Relaxed crystal structures

EuO (Fm-3m), relaxed in HSE06:
{"group": "Fm-3m", "cell": {"a": 5.123}, "sites": [["Eu", "4a", 0, 0, 0], ["O", "4b", 0.5, 0.5, 0.5]]}

BaSO4 (I-42m), relaxed in r2SCAN:
{"group": "I-42m", "cell": {"a": 5.392, "c": 6.865}, "sites": [["S", "2a", 0, 0, 0], ["Ba", "2b", 0, 0, 0.5], ["O", "8i", 0.1574, 0.1574, 0.1269]]}

SrSO4 (I-42m), relaxed in r2SCAN:
{"group": "I-42m", "cell": {"a": 5.143, "c": 6.481}, "sites": [["S", "2a", 0, 0, 0], ["Sr", "2b", 0, 0, 0.5], ["O", "8i", 0.1649, 0.1649, 0.1344]]}

CaSO4 (I-42m), relaxed in r2SCAN:
{"group": "I-42m", "cell": {"a": 4.941, "c": 6.158}, "sites": [["S", "2a", 0, 0, 0], ["Ca", "2b", 0, 0, 0.5], ["O", "8i", 0.1715, 0.1715, 0.1413]]}

BaSO4 (R3m), relaxed in r2SCAN:
{"group": "R3m", "cell": {"a": 5.624, "c": 9.96}, "sites": [["Ba", "3a", 0, 0, 0], ["S", "3a", 0, 0, 0.4174], ["O", "3a", 0, 0, 0.269], ["O", "9b", 0.1444, 0.8556, 0.4636]]}

Ba2EuO3 (P-3m1), relaxed in r2SCAN:
{"group": "P-3m1", "cell": {"a": 3.766, "c": 9.413}, "sites": [["Eu", "1a", 0, 0, 0], ["Ba", "2d", "1/3", "2/3", 0.6734], ["O", "2d", "1/3", "2/3", 0.143], ["O", "1b", 0, 0, 0.5]]}
